Relaxed surfaces of NbZnAl8IrPt3Ni6 (Imm2)

Miller indices refer to the conventional cell with roughly a = 4.0 Å, b = 4.0 Å, c = 31.8 Å. A slab's termination, or an adsorbate's site, needn't be the most stable one. Unless it was free, the lattice is the bulk crystal's, which may come from another functional.

A (1 1 10) slab (32 Al, 4 Ir, 4 Nb, 24 Ni, 12 Pt and 4 Zn atoms), relaxed in RPBE with the first 40 atoms held:
80
Lattice="5.7941 0 0 0.0626 21.702 0 0 0 21.8343" pbc="T T F"
Al 2.885 19.385 9.547
Ni 1.43 17.326 9.647
Ni 4.327 17.321 9.643
Al 5.782 19.406 9.566
Pt 1.442 21.583 9.572
Pt 4.277 0.008 9.686
Al 2.872 15.259 9.74
Al 5.769 15.266 9.746
Ni 1.417 13.202 9.841
Ni 4.314 13.197 9.837
Zn 2.834 2.378 9.865
Nb 5.731 2.409 9.893
Al 2.859 11.134 9.933
Al 5.757 11.13 9.93
Ir 4.289 4.719 10.019
Ni 1.405 9.049 10.009
Ni 4.302 9.089 10.045
Pt 1.392 4.802 10.093
Al 2.847 7.013 10.13
Al 5.744 6.98 10.1
Al 2.872 17.472 11.723
Al 5.769 17.451 11.705
Pt 4.327 19.649 11.73
Ni 1.417 15.387 11.8
Ni 4.314 15.392 11.804
Pt 1.43 19.777 11.844
Al 2.859 13.333 11.903
Al 5.757 13.325 11.897
Zn 5.719 0.444 12.023
Ni 1.405 11.263 11.994
Ni 4.302 11.269 11.999
Nb 2.822 0.476 12.051
Al 2.847 9.197 12.087
Al 5.744 9.201 12.09
Ir 1.38 2.786 12.176
Ni 4.289 7.115 12.167
Ni 1.392 7.155 12.202
Pt 4.277 2.869 12.25
Al 2.834 5.047 12.257
Al 5.731 5.08 12.287
Al 5.786 21.565 7.337
Al 2.908 21.637 7.394
Al 2.878 17.322 7.505
Al 5.774 17.333 7.5
Pt 4.302 2.135 7.567
Pt 1.402 2.163 7.611
Zn 5.781 4.537 7.553
Ni 1.419 19.433 7.567
Ni 4.35 19.46 7.573
Al 2.871 13.151 7.681
Al 5.76 13.152 7.689
Nb 2.87 4.549 7.826
Al 2.847 8.995 7.814
Al 5.785 9.036 7.761
Ni 1.427 15.234 7.766
Ni 4.318 15.238 7.769
Ir 1.42 6.85 8.027
Pt 4.342 6.88 7.983
Ni 1.418 11.097 7.964
Ni 4.307 11.073 7.965
Ni 1.399 13.37 13.87
Ni 4.316 13.37 13.869
Pt 1.419 17.607 13.863
Pt 4.307 17.599 13.875
Al 2.856 15.411 14.021
Al 5.759 15.451 13.999
Ni 1.399 9.226 14.066
Ni 4.292 9.218 14.062
Al 2.854 11.309 14.143
Nb 5.69 20.04 14.089
Ir 4.198 0.576 14.193
Ni 1.398 5 14.24
Al 5.747 11.298 14.156
Pt 1.294 0.642 14.305
Ni 4.261 5.036 14.265
Al 2.835 7.126 14.343
Al 5.737 7.143 14.326
Al 5.708 2.841 14.434
Zn 2.824 19.975 14.378
Al 2.81 2.89 14.497

A (1 1 10) slab (32 Al, 4 Ir, 4 Nb, 24 Ni, 12 Pt and 4 Zn atoms), relaxed in RPBE with the first 40 atoms held:
80
Lattice="5.7941 0 0 0.0626 21.702 0 0 0 21.8343" pbc="T T F"
Al 2.908 21.637 6.144
Al 5.786 21.565 6.087
Al 5.774 17.333 6.25
Pt 4.302 2.135 6.317
Zn 5.781 4.537 6.303
Al 2.878 17.322 6.255
Ni 1.419 19.433 6.317
Ni 4.35 19.46 6.323
Pt 1.402 2.163 6.361
Al 2.871 13.151 6.431
Al 5.76 13.152 6.439
Al 5.785 9.036 6.511
Ni 1.427 15.234 6.516
Ni 4.318 15.238 6.519
Nb 2.87 4.549 6.576
Al 2.847 8.995 6.564
Pt 4.342 6.88 6.733
Ni 1.418 11.097 6.714
Ni 4.307 11.073 6.715
Ir 1.42 6.85 6.777
Al 2.885 19.385 8.297
Al 5.782 19.406 8.316
Pt 1.442 21.583 8.322
Pt 4.277 0.008 8.436
Ni 1.43 17.326 8.397
Ni 4.327 17.321 8.393
Al 2.872 15.259 8.49
Al 5.769 15.266 8.496
Zn 2.834 2.378 8.615
Nb 5.731 2.409 8.643
Ni 1.417 13.202 8.591
Ni 4.314 13.197 8.587
Al 2.859 11.134 8.683
Al 5.757 11.13 8.68
Ir 4.289 4.719 8.769
Pt 1.392 4.802 8.843
Ni 1.405 9.049 8.759
Ni 4.302 9.089 8.795
Al 2.847 7.013 8.88
Al 5.744 6.98 8.85
Ni 1.428 15.276 10.547
Ni 4.304 15.276 10.547
Al 5.772 17.345 10.528
Al 2.865 17.385 10.511
Pt 1.423 19.631 10.515
Pt 4.329 19.563 10.462
Zn 5.735 0.354 10.71
Ni 1.403 11.136 10.717
Ni 4.311 11.141 10.725
Al 2.862 13.213 10.673
Al 5.759 13.223 10.658
Nb 2.836 0.354 10.856
Ir 1.383 2.674 10.888
Ni 1.395 7 10.935
Ni 4.294 6.98 10.887
Al 2.848 9.068 10.853
Al 5.751 9.064 10.853
Pt 4.26 2.758 10.957
Al 2.837 4.904 11.003
Al 5.736 4.922 11.079
Ni 1.396 13.24 12.63
Ni 4.323 13.242 12.629
Pt 1.424 17.492 12.655
Pt 4.305 17.484 12.66
Ni 1.402 9.089 12.824
Ni 4.295 9.083 12.816
Al 2.858 15.283 12.771
Al 5.76 15.328 12.754
Nb 5.7 19.926 12.814
Ir 4.22 0.468 12.949
Al 2.857 11.182 12.88
Al 5.75 11.167 12.897
Pt 1.282 0.522 13.047
Ni 1.416 4.871 13.006
Ni 4.249 4.905 13.031
Al 2.84 6.997 13.085
Al 5.737 7.01 13.064
Zn 2.828 19.859 13.124
Al 5.708 2.732 13.172
Al 2.814 2.764 13.249

A (1 1 10) slab with C added as an adsorbate (32 Al, 1 C, 4 Ir, 4 Nb, 24 Ni, 12 Pt and 4 Zn atoms), relaxed in RPBE with the first 40 atoms held:
81
Lattice="5.7941 0 0 0.0626 21.702 0 0 0 21.8343" pbc="T T F"
Al 2.908 21.637 6.144
Al 5.786 21.565 6.087
Al 5.774 17.333 6.25
Pt 4.302 2.135 6.317
Zn 5.781 4.537 6.303
Al 2.878 17.322 6.255
Ni 1.419 19.433 6.317
Ni 4.35 19.46 6.323
Pt 1.402 2.163 6.361
Al 2.871 13.151 6.431
Al 5.76 13.152 6.439
Al 5.785 9.036 6.511
Ni 1.427 15.234 6.516
Ni 4.318 15.238 6.519
Nb 2.87 4.549 6.576
Al 2.847 8.995 6.564
Pt 4.342 6.88 6.733
Ni 1.418 11.097 6.714
Ni 4.307 11.073 6.715
Ir 1.42 6.85 6.777
Al 2.885 19.385 8.297
Al 5.782 19.406 8.316
Pt 1.442 21.583 8.322
Pt 4.277 0.008 8.436
Ni 1.43 17.326 8.397
Ni 4.327 17.321 8.393
Al 2.872 15.259 8.49
Al 5.769 15.266 8.496
Zn 2.834 2.378 8.615
Nb 5.731 2.409 8.643
Ni 1.417 13.202 8.591
Ni 4.314 13.197 8.587
Al 2.859 11.134 8.683
Al 5.757 11.13 8.68
Ir 4.289 4.719 8.769
Pt 1.392 4.802 8.843
Ni 1.405 9.049 8.759
Ni 4.302 9.089 8.795
Al 2.847 7.013 8.88
Al 5.744 6.98 8.85
Ni 1.435 15.268 10.54
Ni 4.304 15.272 10.54
Al 5.776 17.349 10.517
Al 2.872 17.382 10.488
Pt 1.432 19.648 10.513
Pt 4.334 19.584 10.478
Al 5.76 13.225 10.647
Zn 5.712 0.338 10.742
Ni 1.404 11.151 10.712
Ni 4.312 11.154 10.718
Al 2.865 13.211 10.663
Al 2.848 9.099 10.844
Al 5.751 9.089 10.841
Nb 2.808 0.369 10.88
Ir 1.362 2.687 10.883
Pt 4.242 2.779 10.943
Ni 1.398 7.036 10.934
Ni 4.288 7.019 10.891
Al 2.834 4.939 10.985
Al 5.731 4.98 11.058
Ni 1.399 13.221 12.62
Ni 4.326 13.223 12.62
Pt 1.44 17.382 12.644
Pt 4.312 17.391 12.648
Al 5.765 15.263 12.746
Ni 4.299 9.146 12.81
Ni 1.397 9.156 12.814
Al 2.869 15.216 12.793
Al 2.859 11.202 12.88
Al 5.75 11.19 12.896
Nb 5.772 19.733 12.854
Zn 2.87 19.78 12.92
Ir 4.273 0.8 13.043
Ni 1.427 5.035 12.983
Ni 4.231 5.072 13.004
Pt 1.283 0.81 13.144
Al 5.706 3.025 13.124
Al 2.833 7.123 13.087
Al 5.738 7.112 13.058
Al 2.815 2.985 13.285
C 5.611 21.374 13.967

A (1 1 10) slab with C added as an adsorbate (32 Al, 1 C, 4 Ir, 4 Nb, 24 Ni, 12 Pt and 4 Zn atoms), relaxed in RPBE with the first 40 atoms held:
81
Lattice="5.7941 0 0 0.0626 21.702 0 0 0 21.8343" pbc="T T F"
Al 2.908 21.637 6.144
Al 5.786 21.565 6.087
Al 5.774 17.333 6.25
Pt 4.302 2.135 6.317
Zn 5.781 4.537 6.303
Al 2.878 17.322 6.255
Ni 1.419 19.433 6.317
Ni 4.35 19.46 6.323
Pt 1.402 2.163 6.361
Al 2.871 13.151 6.431
Al 5.76 13.152 6.439
Al 5.785 9.036 6.511
Ni 1.427 15.234 6.516
Ni 4.318 15.238 6.519
Nb 2.87 4.549 6.576
Al 2.847 8.995 6.564
Pt 4.342 6.88 6.733
Ni 1.418 11.097 6.714
Ni 4.307 11.073 6.715
Ir 1.42 6.85 6.777
Al 2.885 19.385 8.297
Al 5.782 19.406 8.316
Pt 1.442 21.583 8.322
Pt 4.277 0.008 8.436
Ni 1.43 17.326 8.397
Ni 4.327 17.321 8.393
Al 2.872 15.259 8.49
Al 5.769 15.266 8.496
Zn 2.834 2.378 8.615
Nb 5.731 2.409 8.643
Ni 1.417 13.202 8.591
Ni 4.314 13.197 8.587
Al 2.859 11.134 8.683
Al 5.757 11.13 8.68
Ir 4.289 4.719 8.769
Pt 1.392 4.802 8.843
Ni 1.405 9.049 8.759
Ni 4.302 9.089 8.795
Al 2.847 7.013 8.88
Al 5.744 6.98 8.85
Ni 4.306 15.249 10.527
Ni 1.428 15.264 10.538
Al 2.88 17.381 10.499
Al 5.782 17.351 10.519
Pt 1.479 19.606 10.511
Pt 4.368 19.574 10.5
Al 5.759 13.209 10.647
Zn 5.696 0.295 10.74
Ni 1.401 11.132 10.715
Ni 4.31 11.135 10.719
Al 2.861 13.199 10.662
Nb 2.817 0.388 10.842
Al 2.844 9.076 10.847
Al 5.748 9.068 10.845
Ir 1.351 2.691 10.881
Pt 4.241 2.783 10.933
Ni 1.392 7.008 10.937
Ni 4.287 7 10.89
Al 2.826 4.926 10.995
Al 5.726 4.959 11.067
Ni 1.397 13.19 12.621
Ni 4.32 13.199 12.618
Pt 4.315 17.333 12.641
Pt 1.435 17.384 12.643
Ni 1.396 9.105 12.82
Ni 4.292 9.093 12.813
Al 2.851 15.2 12.779
Al 5.768 15.24 12.755
Al 2.858 11.165 12.879
Al 5.744 11.151 12.897
Pt 1.269 0.532 12.968
Ir 4.18 0.734 13.02
Ni 1.404 4.931 13.007
Ni 4.235 4.99 13.011
Nb 5.658 19.77 12.965
Al 5.706 2.848 13.123
Al 2.826 7.044 13.087
Al 5.734 7.05 13.064
Al 2.78 2.879 13.238
Zn 2.758 19.713 13.197
C 4.408 20.819 14.024

A (1 1 10) slab with C added as an adsorbate (32 Al, 1 C, 4 Ir, 4 Nb, 24 Ni, 12 Pt and 4 Zn atoms), relaxed in RPBE with the first 40 atoms held:
81
Lattice="5.7941 0 0 0.0626 21.702 0 0 0 21.8343" pbc="T T F"
Al 2.908 21.637 6.144
Al 5.786 21.565 6.087
Al 5.774 17.333 6.25
Pt 4.302 2.135 6.317
Zn 5.781 4.537 6.303
Al 2.878 17.322 6.255
Ni 1.419 19.433 6.317
Ni 4.35 19.46 6.323
Pt 1.402 2.163 6.361
Al 2.871 13.151 6.431
Al 5.76 13.152 6.439
Al 5.785 9.036 6.511
Ni 1.427 15.234 6.516
Ni 4.318 15.238 6.519
Nb 2.87 4.549 6.576
Al 2.847 8.995 6.564
Pt 4.342 6.88 6.733
Ni 1.418 11.097 6.714
Ni 4.307 11.073 6.715
Ir 1.42 6.85 6.777
Al 2.885 19.385 8.297
Al 5.782 19.406 8.316
Pt 1.442 21.583 8.322
Pt 4.277 0.008 8.436
Ni 1.43 17.326 8.397
Ni 4.327 17.321 8.393
Al 2.872 15.259 8.49
Al 5.769 15.266 8.496
Zn 2.834 2.378 8.615
Nb 5.731 2.409 8.643
Ni 1.417 13.202 8.591
Ni 4.314 13.197 8.587
Al 2.859 11.134 8.683
Al 5.757 11.13 8.68
Ir 4.289 4.719 8.769
Pt 1.392 4.802 8.843
Ni 1.405 9.049 8.759
Ni 4.302 9.089 8.795
Al 2.847 7.013 8.88
Al 5.744 6.98 8.85
Pt 1.425 19.522 10.412
Pt 4.336 19.548 10.445
Ni 1.45 15.25 10.54
Ni 4.339 15.258 10.547
Al 5.797 17.327 10.502
Al 2.911 17.362 10.497
Zn 5.63 0.331 10.742
Ni 1.413 11.151 10.712
Ni 4.316 11.151 10.716
Al 2.882 13.209 10.658
Al 5.775 13.212 10.656
Al 2.847 9.094 10.842
Al 5.748 9.092 10.834
Ir 1.32 2.706 10.865
Ni 1.383 7.043 10.913
Ni 4.282 7.005 10.887
Pt 4.211 2.726 10.977
Al 2.815 4.919 10.976
Nb 2.691 0.218 11.068
Al 5.705 4.943 11.063
Ni 1.439 13.236 12.622
Ni 4.339 13.227 12.626
Pt 4.406 17.311 12.599
Pt 1.494 17.446 12.606
Ni 1.389 9.175 12.806
Ni 4.301 9.173 12.803
Al 0.049 15.254 12.773
Al 2.905 15.255 12.76
Al 2.866 11.21 12.883
Al 5.765 11.21 12.896
Nb 0.697 20.22 12.869
Ni 1.395 5.116 12.975
Ni 4.188 5.12 13.008
Ir 4.228 0.518 13.057
Al 5.72 7.145 13.05
Al 2.817 7.164 13.077
Pt 1.17 1.177 13.224
C 2.482 21.199 13.186
Al 2.804 3.06 13.263
Al 5.544 3.131 13.283
Zn 3.537 19.492 13.377
